Relaxed structures: amorphous Al0.8Mg0.2O0.85N0.37 on 4H-SiC

The learned potential PET-MAD made the insulator by melting and quenching. DFT then relaxed each cell, the stacks only partly.

A periodic stack with two interfaces, and hydrogen caps where the channel is cut (Al45C120H24Mg11N23O56Si120), relaxed in r2SCAN:
399
Lattice="9.2284 5.328 0 -9.2284 5.328 0 0 0 44.7672" pbc="T T T"
Si 4.596 2.685 0.04
Si -3.059 5.377 0.029
Si 6.185 5.314 0.116
Si -9.156 5.352 0.05
Si -1.542 8.035 0.119
C 3.04 1.783 0.53
C -1.545 4.424 0.548
C -0.022 1.803 0.616
C -4.584 4.439 0.59
C 1.514 4.469 0.586
C -0.024 7.09 0.601
C 3.084 7.082 0.578
C 6.132 7.097 0.623
C -7.649 4.42 0.651
C 4.626 4.438 0.653
C -3.087 7.134 0.67
C -1.496 9.79 0.695
Si -3.084 1.783 2.513
Si -0.009 1.79 2.501
Si 3.057 1.781 2.48
Si -7.683 4.437 2.516
Si -4.612 4.437 2.497
Si -1.537 4.435 2.478
Si 4.61 4.444 2.533
Si 1.523 4.45 2.484
Si -3.082 7.11 2.543
Si -0.003 7.097 2.499
Si 3.076 7.102 2.483
Si 7.699 4.446 2.554
C -1.538 0.888 3.142
C 1.538 0.888 3.142
C -6.152 3.552 3.142
C -3.076 3.552 3.142
C 0 3.552 3.142
C 3.076 3.552 3.142
C 6.152 3.552 3.142
C -4.614 6.216 3.142
C -1.538 6.216 3.142
C 1.538 6.216 3.142
C 4.614 6.216 3.142
C 0 8.88 3.142
Si -1.538 0.888 5.036
Si 1.538 0.888 5.036
Si -6.152 3.552 5.036
Si -3.076 3.552 5.036
Si 0 3.552 5.036
Si 3.076 3.552 5.036
Si 6.152 3.552 5.036
Si -4.614 6.216 5.036
Si -1.538 6.216 5.036
Si 1.538 6.216 5.036
Si 4.614 6.216 5.036
Si 0 8.88 5.036
C -3.076 1.776 5.666
C 0 1.776 5.666
C 3.076 1.776 5.666
C -7.69 4.44 5.666
C -4.614 4.44 5.666
C -1.538 4.44 5.666
C 1.538 4.44 5.666
C 4.614 4.44 5.666
C 7.69 4.44 5.666
C -3.076 7.104 5.666
C 0 7.104 5.666
C 3.076 7.104 5.666
Si -3.076 1.776 7.554
Si 0 1.776 7.554
Si 3.076 1.776 7.554
Si -7.69 4.44 7.554
Si -4.614 4.44 7.554
Si -1.538 4.44 7.554
Si 1.538 4.44 7.554
Si 4.614 4.44 7.554
Si 7.69 4.44 7.554
Si -3.076 7.104 7.554
Si 0 7.104 7.554
Si 3.076 7.104 7.554
C 0 0 8.178
C -4.614 2.664 8.178
C -1.538 2.664 8.178
C 1.538 2.664 8.178
C 4.614 2.664 8.178
C -6.152 5.328 8.178
C -3.076 5.328 8.178
C 0 5.328 8.178
C 3.076 5.328 8.178
C 6.152 5.328 8.178
C -1.538 7.992 8.178
C 1.538 7.992 8.178
Si 0 0 10.071
Si -4.614 2.664 10.071
Si -1.538 2.664 10.071
Si 1.538 2.664 10.071
Si 4.614 2.664 10.071
Si -6.152 5.328 10.071
Si -3.076 5.328 10.071
Si 0 5.328 10.071
Si 3.076 5.328 10.071
Si 6.152 5.328 10.071
Si -1.538 7.992 10.071
Si 1.538 7.992 10.071
C -3.076 1.776 10.702
C 0 1.776 10.702
C 3.076 1.776 10.702
C -7.69 4.44 10.702
C -4.614 4.44 10.702
C -1.538 4.44 10.702
C 1.538 4.44 10.702
C 4.614 4.44 10.702
C 7.69 4.44 10.702
C -3.076 7.104 10.702
C 0 7.104 10.702
C 3.076 7.104 10.702
H -3.076 1.776 11.772
H 0 1.776 11.772
H 3.076 1.776 11.772
H -7.69 4.44 11.772
H -4.614 4.44 11.772
H -1.538 4.44 11.772
H 1.538 4.44 11.772
H 4.614 4.44 11.772
H 7.69 4.44 11.772
H -3.076 7.104 11.772
H 0 7.104 11.772
H 3.076 7.104 11.772
H -3.076 1.776 15.632
H 0 1.776 15.632
H 3.076 1.776 15.632
H -7.69 4.44 15.632
H -4.614 4.44 15.632
H -1.538 4.44 15.632
H 1.538 4.44 15.632
H 4.614 4.44 15.632
H 7.69 4.44 15.632
H -3.076 7.104 15.632
H 0 7.104 15.632
H 3.076 7.104 15.632
C -3.076 1.776 16.702
C 0 1.776 16.702
C 3.076 1.776 16.702
C -7.69 4.44 16.702
C -4.614 4.44 16.702
C -1.538 4.44 16.702
C 1.538 4.44 16.702
C 4.614 4.44 16.702
C 7.69 4.44 16.702
C -3.076 7.104 16.702
C 0 7.104 16.702
C 3.076 7.104 16.702
Si 0 0 17.333
Si -4.614 2.664 17.333
Si -1.538 2.664 17.333
Si 1.538 2.664 17.333
Si 4.614 2.664 17.333
Si -6.152 5.328 17.333
Si -3.076 5.328 17.333
Si 0 5.328 17.333
Si 3.076 5.328 17.333
Si 6.152 5.328 17.333
Si -1.538 7.992 17.333
Si 1.538 7.992 17.333
C 0 0 19.227
C -4.614 2.664 19.227
C -1.538 2.664 19.227
C 1.538 2.664 19.227
C 4.614 2.664 19.227
C -6.152 5.328 19.227
C -3.076 5.328 19.227
C 0 5.328 19.227
C 3.076 5.328 19.227
C 6.152 5.328 19.227
C -1.538 7.992 19.227
C 1.538 7.992 19.227
Si -3.076 1.776 19.85
Si 0 1.776 19.85
Si 3.076 1.776 19.85
Si -7.69 4.44 19.85
Si -4.614 4.44 19.85
Si -1.538 4.44 19.85
Si 1.538 4.44 19.85
Si 4.614 4.44 19.85
Si 7.69 4.44 19.85
Si -3.076 7.104 19.85
Si 0 7.104 19.85
Si 3.076 7.104 19.85
C -3.076 1.776 21.738
C 0 1.776 21.738
C 3.076 1.776 21.738
C -7.69 4.44 21.738
C -4.614 4.44 21.738
C -1.538 4.44 21.738
C 1.538 4.44 21.738
C 4.614 4.44 21.738
C 7.69 4.44 21.738
C -3.076 7.104 21.738
C 0 7.104 21.738
C 3.076 7.104 21.738
Si -1.538 0.888 22.369
Si 1.538 0.888 22.369
Si -6.152 3.552 22.369
Si -3.076 3.552 22.369
Si 0 3.552 22.369
Si 3.076 3.552 22.369
Si 6.152 3.552 22.369
Si -4.614 6.216 22.369
Si -1.538 6.216 22.369
Si 1.538 6.216 22.369
Si 4.614 6.216 22.369
Si 0 8.88 22.369
C -1.538 0.888 24.262
C 1.538 0.888 24.262
C -6.152 3.552 24.262
C -3.076 3.552 24.262
C 0 3.552 24.262
C 3.076 3.552 24.262
C 6.152 3.552 24.262
C -4.614 6.216 24.262
C -1.538 6.216 24.262
C 1.538 6.216 24.262
C 4.614 6.216 24.262
C 0 8.88 24.262
Si -0.001 1.779 24.91
Si 3.076 1.777 24.88
Si -4.613 4.439 24.903
Si -1.543 4.439 24.913
Si 1.541 4.442 24.899
Si 4.606 4.44 24.887
Si -3.074 7.101 24.904
Si 0.004 7.107 24.905
Si 3.075 7.101 24.895
Si 6.158 7.099 24.877
Si -1.534 9.763 24.884
Si 1.541 9.761 24.901
C -6.141 7.096 26.749
C 6.178 7.06 26.746
C 0.016 1.768 26.838
C -4.603 4.411 26.788
C -1.537 4.425 26.826
C 1.549 4.434 26.797
C 4.604 4.423 26.765
C -3.059 7.085 26.798
C 0.03 7.089 26.812
C 3.098 7.082 26.79
C -1.512 9.741 26.751
C 1.559 9.744 26.797
Si -4.607 7.976 27.344
Si 4.659 7.951 27.345
Si -1.558 2.638 27.42
Si 1.577 2.661 27.401
Si -6.132 5.332 27.428
Si 0.008 5.314 27.396
Si 6.167 5.263 27.375
Si -1.513 7.981 27.444
Si 1.582 7.971 27.433
Si 0.017 10.625 27.385
Si -3.096 5.31 27.492
Si 3.086 5.319 27.471
O 4.608 2.68 29.035
O 4.752 7.779 29.004
O 0.005 10.536 29.042
O -1.734 2.607 29.088
O 1.728 2.769 29.061
N 6.168 5.132 29.077
O 0.049 5.317 29.08
N -6.122 5.452 29.11
O 1.7 7.907 29.131
N 3.084 5.333 29.238
N -3.158 5.351 29.213
N -1.487 7.994 29.169
Al 4.597 4.346 29.993
Al 6.321 6.751 29.965
Al -1.402 9.789 29.979
Al 2.958 1.744 30.122
Al 1.463 4.544 30.083
Al -4.72 4.822 30.13
Al -3.013 7.123 30.066
Al 3.354 7.129 30.052
Mg -7.601 4.43 30.169
Mg -1.574 4.386 30.194
Al -0.147 7.172 30.309
Al 0.038 1.607 30.933
O -5.63 3.459 31.042
O 1.222 6.204 31.146
O 4.862 6.348 31.103
O 3.195 3.361 31.185
O 5.801 3.419 31.156
N 0.318 3.488 31.244
N 7.663 6.053 31.159
O -4.621 6.418 31.151
O -1.659 6.459 31.211
O -0.06 8.863 31.19
N -7.533 6.228 31.332
N -2.599 3.92 32.273
Mg 6.295 5.037 32.346
Mg -4.295 2.639 32.373
Al -4.57 7.859 32.425
Al 1.841 3.169 32.622
Al -0.809 3.632 32.778
Al -2.245 5.734 32.755
Al 0.992 6.052 32.943
Al -6.887 5.786 32.966
Al -0.068 8.994 32.999
O 3.112 2.007 33.4
O 2.228 4.815 33.36
O -0.593 5.317 33.391
O 4.939 3.985 33.545
O 0.366 2.623 33.648
O -3.351 6.924 33.56
O 0.846 7.648 33.557
O -1.631 9.491 33.667
O -8.371 5.038 33.783
O 4.125 6.825 33.825
O -5.895 4.792 34.274
Al 3.8 5.144 34.333
Mg -0.25 1.287 34.828
Al -2.844 9.01 34.845
Mg -4.554 6.178 34.988
Mg 3.642 8.198 35.008
Al -7.422 4.656 35.285
O -1.772 2.359 35.68
N 5.549 5.054 35.761
O -2.835 5.404 35.891
O 1.432 0.905 35.969
O 2.894 4.695 35.972
O 1.985 8.45 36.054
O -1.755 8.163 36.296
O -4.221 2.938 36.369
Al -2.629 3.731 36.36
Al 6.638 6.312 36.531
O -5.359 7.267 36.454
O 8.296 5.575 36.736
Al 2.541 3.147 36.823
Mg 1.449 6.712 36.903
Al -1.848 6.438 37.011
Al 4.365 5.141 37.164
Al 0.623 0.966 37.508
Al -0.914 9.281 37.497
N -0.216 5.851 37.651
O 3.168 6.471 37.943
N 1.022 2.781 38.046
Al 4.495 7.694 37.969
O -2.144 3.884 38.131
Al -4.784 7.297 38.13
O 3.891 3.731 38.196
N 5.755 6.354 38.184
N 0.864 9.985 38.43
N -3.139 6.577 38.495
O -5.037 3.987 38.638
Al -0.339 4.231 38.575
Al -3.414 4.765 39.129
O -6.074 6.466 39.088
N -1.81 9.356 39.094
Al -6.596 4.725 39.226
Mg 2.98 5.357 39.69
Al 6.176 5.405 39.698
Al 1.894 2.292 39.761
Al -2.381 7.718 39.757
Al -0.248 10.238 39.943
O 0.773 1.069 40.472
O -0.344 4.096 40.492
N 2.575 3.624 40.792
O -6.427 4.12 40.91
N -3.322 4.47 40.896
N 4.779 5.693 40.943
O 1.561 6.185 40.939
O 7.496 5.803 41.034
O -3.61 8.254 40.957
O -1.533 6.741 41.079
O -0.022 8.998 41.227
Al -1.64 4.893 41.617
Al 4.162 3.98 41.747
Al 1.188 4.452 41.755
Al -4.815 4.198 41.936
Al 0.246 7.08 41.869
Mg -0.106 1.77 42.088
Mg 3.079 6.849 42.125
Al 5.968 6.73 42.171
Al -3.036 7.278 42.345
Al 1.552 9.636 42.286
Al -1.308 9.859 42.408
N -0.137 5.38 42.857
N 4.685 7.925 42.924
O -1.747 2.465 43.015
N 1.496 7.933 43.03
O 4.724 2.748 43.149
O 1.18 2.921 43.06
O -6.074 5.08 43.098
O 3.157 5.087 43.108
N -9.059 5.325 43.126
O 6.384 5.277 43.222
O -3.002 5.664 43.151
O -1.687 8.208 43.192
Si -0.038 5.337 44.604
Si -1.59 2.632 44.692
Si 1.459 2.728 44.675
Si 1.525 7.964 44.725
Si 4.614 7.981 44.67
Si -6.128 5.301 44.756
Si 3.083 5.282 44.754

A periodic stack with two interfaces, and hydrogen caps where the channel is cut (Al45C120H24Mg11N23O56Si120), relaxed in r2SCAN:
399
Lattice="9.2284 5.328 0 -9.2284 5.328 0 0 0 44.9934" pbc="T T T"
Si 4.651 2.697 0.028
Si -3.063 5.33 0.023
Si 6.195 5.314 0.03
Si 3.145 5.357 0.015
Si -1.513 7.976 0.045
Si 1.591 8.003 0.032
C 0.095 1.769 0.548
C -1.49 4.434 0.544
C -3.011 1.768 0.634
C -7.636 4.449 0.608
C -4.599 4.439 0.58
C 1.596 4.455 0.634
C -6.117 7.112 0.605
C -3.049 7.098 0.65
C 0.038 7.112 0.642
C 3.15 7.137 0.608
C -1.5 9.76 0.632
C 4.658 4.456 0.668
Si -3.068 1.772 2.517
Si 0.023 1.774 2.482
Si 3.076 1.777 2.5
Si -7.678 4.444 2.507
Si -4.619 4.437 2.499
Si -1.528 4.439 2.49
Si 1.548 4.439 2.51
Si 4.62 4.442 2.53
Si -3.074 7.103 2.527
Si 0.005 7.104 2.521
Si 3.093 7.111 2.506
Si -1.533 9.767 2.518
C -1.538 0.888 3.142
C 1.538 0.888 3.142
C -6.152 3.552 3.142
C -3.076 3.552 3.142
C 0 3.552 3.142
C 3.076 3.552 3.142
C 6.152 3.552 3.142
C -4.614 6.216 3.142
C -1.538 6.216 3.142
C 1.538 6.216 3.142
C 4.614 6.216 3.142
C 0 8.88 3.142
Si -1.538 0.888 5.036
Si 1.538 0.888 5.036
Si -6.152 3.552 5.036
Si -3.076 3.552 5.036
Si 0 3.552 5.036
Si 3.076 3.552 5.036
Si 6.152 3.552 5.036
Si -4.614 6.216 5.036
Si -1.538 6.216 5.036
Si 1.538 6.216 5.036
Si 4.614 6.216 5.036
Si 0 8.88 5.036
C -3.076 1.776 5.666
C 0 1.776 5.666
C 3.076 1.776 5.666
C -7.69 4.44 5.666
C -4.614 4.44 5.666
C -1.538 4.44 5.666
C 1.538 4.44 5.666
C 4.614 4.44 5.666
C 7.69 4.44 5.666
C -3.076 7.104 5.666
C 0 7.104 5.666
C 3.076 7.104 5.666
Si -3.076 1.776 7.554
Si 0 1.776 7.554
Si 3.076 1.776 7.554
Si -7.69 4.44 7.554
Si -4.614 4.44 7.554
Si -1.538 4.44 7.554
Si 1.538 4.44 7.554
Si 4.614 4.44 7.554
Si 7.69 4.44 7.554
Si -3.076 7.104 7.554
Si 0 7.104 7.554
Si 3.076 7.104 7.554
C 0 0 8.178
C -4.614 2.664 8.178
C -1.538 2.664 8.178
C 1.538 2.664 8.178
C 4.614 2.664 8.178
C -6.152 5.328 8.178
C -3.076 5.328 8.178
C 0 5.328 8.178
C 3.076 5.328 8.178
C 6.152 5.328 8.178
C -1.538 7.992 8.178
C 1.538 7.992 8.178
Si 0 0 10.071
Si -4.614 2.664 10.071
Si -1.538 2.664 10.071
Si 1.538 2.664 10.071
Si 4.614 2.664 10.071
Si -6.152 5.328 10.071
Si -3.076 5.328 10.071
Si 0 5.328 10.071
Si 3.076 5.328 10.071
Si 6.152 5.328 10.071
Si -1.538 7.992 10.071
Si 1.538 7.992 10.071
C -3.076 1.776 10.702
C 0 1.776 10.702
C 3.076 1.776 10.702
C -7.69 4.44 10.702
C -4.614 4.44 10.702
C -1.538 4.44 10.702
C 1.538 4.44 10.702
C 4.614 4.44 10.702
C 7.69 4.44 10.702
C -3.076 7.104 10.702
C 0 7.104 10.702
C 3.076 7.104 10.702
H -3.076 1.776 11.772
H 0 1.776 11.772
H 3.076 1.776 11.772
H -7.69 4.44 11.772
H -4.614 4.44 11.772
H -1.538 4.44 11.772
H 1.538 4.44 11.772
H 4.614 4.44 11.772
H 7.69 4.44 11.772
H -3.076 7.104 11.772
H 0 7.104 11.772
H 3.076 7.104 11.772
H -3.076 1.776 15.632
H 0 1.776 15.632
H 3.076 1.776 15.632
H -7.69 4.44 15.632
H -4.614 4.44 15.632
H -1.538 4.44 15.632
H 1.538 4.44 15.632
H 4.614 4.44 15.632
H 7.69 4.44 15.632
H -3.076 7.104 15.632
H 0 7.104 15.632
H 3.076 7.104 15.632
C -3.076 1.776 16.702
C 0 1.776 16.702
C 3.076 1.776 16.702
C -7.69 4.44 16.702
C -4.614 4.44 16.702
C -1.538 4.44 16.702
C 1.538 4.44 16.702
C 4.614 4.44 16.702
C 7.69 4.44 16.702
C -3.076 7.104 16.702
C 0 7.104 16.702
C 3.076 7.104 16.702
Si 0 0 17.333
Si -4.614 2.664 17.333
Si -1.538 2.664 17.333
Si 1.538 2.664 17.333
Si 4.614 2.664 17.333
Si -6.152 5.328 17.333
Si -3.076 5.328 17.333
Si 0 5.328 17.333
Si 3.076 5.328 17.333
Si 6.152 5.328 17.333
Si -1.538 7.992 17.333
Si 1.538 7.992 17.333
C 0 0 19.227
C -4.614 2.664 19.227
C -1.538 2.664 19.227
C 1.538 2.664 19.227
C 4.614 2.664 19.227
C -6.152 5.328 19.227
C -3.076 5.328 19.227
C 0 5.328 19.227
C 3.076 5.328 19.227
C 6.152 5.328 19.227
C -1.538 7.992 19.227
C 1.538 7.992 19.227
Si -3.076 1.776 19.85
Si 0 1.776 19.85
Si 3.076 1.776 19.85
Si -7.69 4.44 19.85
Si -4.614 4.44 19.85
Si -1.538 4.44 19.85
Si 1.538 4.44 19.85
Si 4.614 4.44 19.85
Si 7.69 4.44 19.85
Si -3.076 7.104 19.85
Si 0 7.104 19.85
Si 3.076 7.104 19.85
C -3.076 1.776 21.738
C 0 1.776 21.738
C 3.076 1.776 21.738
C -7.69 4.44 21.738
C -4.614 4.44 21.738
C -1.538 4.44 21.738
C 1.538 4.44 21.738
C 4.614 4.44 21.738
C 7.69 4.44 21.738
C -3.076 7.104 21.738
C 0 7.104 21.738
C 3.076 7.104 21.738
Si -1.538 0.888 22.369
Si 1.538 0.888 22.369
Si -6.152 3.552 22.369
Si -3.076 3.552 22.369
Si 0 3.552 22.369
Si 3.076 3.552 22.369
Si 6.152 3.552 22.369
Si -4.614 6.216 22.369
Si -1.538 6.216 22.369
Si 1.538 6.216 22.369
Si 4.614 6.216 22.369
Si 0 8.88 22.369
C -1.538 0.888 24.262
C 1.538 0.888 24.262
C -6.152 3.552 24.262
C -3.076 3.552 24.262
C 0 3.552 24.262
C 3.076 3.552 24.262
C 6.152 3.552 24.262
C -4.614 6.216 24.262
C -1.538 6.216 24.262
C 1.538 6.216 24.262
C 4.614 6.216 24.262
C 0 8.88 24.262
Si -0.02 1.768 24.875
Si -4.628 4.444 24.892
Si -1.547 4.439 24.889
Si 1.527 4.447 24.866
Si 4.613 4.447 24.921
Si 7.677 4.433 24.921
Si -6.146 7.096 24.88
Si -3.079 7.109 24.876
Si -0.01 7.102 24.901
Si 3.079 7.095 24.924
Si 6.142 7.102 24.916
Si 1.529 9.763 24.905
C -0.074 1.765 26.75
C 1.468 4.432 26.749
C -3.103 7.114 26.741
C 3.062 1.772 26.753
C -1.595 4.448 26.798
C 4.582 4.448 26.84
C 7.628 4.421 26.828
C -4.673 4.466 26.761
C -0.045 7.08 26.806
C 6.096 7.113 26.82
C 1.48 9.743 26.777
C 3.053 7.066 26.859
Si 1.502 2.628 27.209
Si -3.148 5.364 27.338
Si -4.655 2.728 27.447
Si -1.624 2.683 27.438
Si 4.599 2.656 27.402
Si -0.063 5.304 27.397
Si 9.176 5.301 27.421
Si 1.499 7.967 27.44
Si 2.996 5.24 27.452
Si -6.254 5.328 27.492
Si 6.122 5.357 27.549
Si -1.591 7.962 27.458
O 1.392 2.568 28.845
O -3.254 5.511 28.999
O -4.465 8.009 29.03
O 2.816 4.912 29.108
O -0.133 5.302 29.141
N 9.084 5.361 29.14
N -1.636 2.713 29.203
N -4.641 2.927 29.194
N -6.327 5.296 29.161
N 1.466 7.809 29.154
N -1.597 7.876 29.241
N 6.184 5.445 29.31
Al -0.054 1.775 29.617
Al -4.752 4.82 29.81
Al -0.028 7.037 29.877
Al 3.053 7.482 30.015
Al -1.587 9.678 29.976
Al 1.954 3.609 30.144
Al -3.27 7.144 30.09
Al 5.901 7.217 30.076
Mg 4.566 4.487 30.24
Mg 1.389 9.723 30.227
Al -0.996 4.087 30.307
O 4.074 6.388 30.978
N 0.371 2.976 31.057
O 3.241 3.24 31.212
O -3.2 8.652 31.264
O -1.797 5.098 31.43
N -4.329 5.857 31.358
O -0.503 9.584 31.394
O 2.654 8.464 31.525
O 0.278 6.952 31.587
N -3.27 2.661 31.891
Al -5.562 7.067 32.049
Al -3.294 4.587 32.419
Al 4.108 7.702 32.366
Al 0.636 1.996 32.593
O -7.086 6.36 32.663
Mg -1.125 6.252 32.857
Al 1.383 7.402 32.918
Al 5.706 3.708 32.958
Al -0.572 9.698 33.115
Al 6.596 6.796 33.213
N -0.783 0.877 33.336
O 2.978 6.867 33.49
O -4.805 7.881 33.519
N 5.42 5.412 33.581
O -4.86 3.776 33.731
O -1.941 8.512 33.764
O 0.914 8.972 33.811
O -2.503 5.277 33.914
O 0.488 6.119 33.928
O 0.486 3.074 34.033
Mg -6.592 5.006 34.14
Al 3.851 5.743 34.498
O -2.327 2.602 34.656
Al -0.683 1.975 34.802
Al 0.846 4.657 34.765
O 2.656 4.422 34.918
Al 3.603 2.882 35.076
Al -2.274 4.275 35.313
Al -4.957 3.16 35.473
Al -2.324 8.508 35.547
O -6.586 6.813 35.579
O -6.453 3.934 35.92
Mg 0.885 8.829 35.918
N 5.108 3.482 36.146
N 4.112 6.69 36.132
O -1.013 9.512 36.077
N -0.532 4.476 36.152
O -3.683 4.101 36.428
O -0.488 1.637 36.484
O 0.955 6.904 36.564
O -2.142 7.022 36.654
Al -0.567 6.135 37.027
Al 4.986 5.226 37.108
Al 8.262 5.437 37.334
Al -6.964 6.376 37.292
Al 2.594 6.715 37.301
Al -0.167 3.11 37.417
Al -3.884 7.436 37.405
N -8.374 5.138 37.833
O 1.563 2.793 37.949
Al -4.28 4.642 38.029
O 3.307 5.1 38.015
N -5.233 6.217 38.014
N 6.537 5.583 38.121
O -1.414 3.172 38.627
O -0.32 5.72 38.786
N 2.003 7.548 38.917
Al 2.453 3.914 39.015
O -3.828 8.218 38.979
Al 1.344 9.287 39.035
O -4.571 3.238 39.113
O -3.052 5.469 39.059
Mg -2.898 2.012 39.207
Al -1.576 4.645 39.584
Mg 6.234 4.421 39.813
Al 1.051 6.173 39.884
Al -4.144 6.72 39.867
Al 3.283 8.15 40.139
O -7.097 4.257 40.615
N 1.802 4.52 40.586
O -5.524 6.48 41.02
O 6.226 6.963 41.219
O 0.65 1.352 41.283
N -1.55 4.229 41.304
O 0.424 6.97 41.304
O -1.649 9.518 41.254
O 4.824 4.462 41.353
O 3.345 6.998 41.385
O -3.121 7.06 41.366
Al -7.104 5.819 41.627
Mg 0.378 3.329 41.774
Mg -1.148 0.683 42.06
Al -2.659 3.124 42.243
Mg -1.439 6.056 42.245
Al 4.778 6.191 42.249
Mg -0.036 8.7 42.285
Al -3.007 8.819 42.34
Al 3.332 3.833 42.4
Al -4.463 6.412 42.53
Al 1.804 6.421 42.478
O 1.847 2.937 43.237
O -6.074 5.506 43.233
O -1.404 2.456 43.335
O -4.185 2.602 43.282
N 4.67 2.754 43.308
O 0.261 5.447 43.34
N 3.214 5.445 43.3
O 0.063 10.404 43.343
O 6.18 5.255 43.358
O -3.195 5.357 43.353
O -1.597 7.929 43.371
O 1.548 7.956 43.391
Si -4.508 2.666 44.942
Si 1.64 2.723 44.895
Si -6.133 5.354 44.932
Si -1.456 2.615 44.984
Si 0.094 5.346 44.977
Si 0.053 10.612 44.957
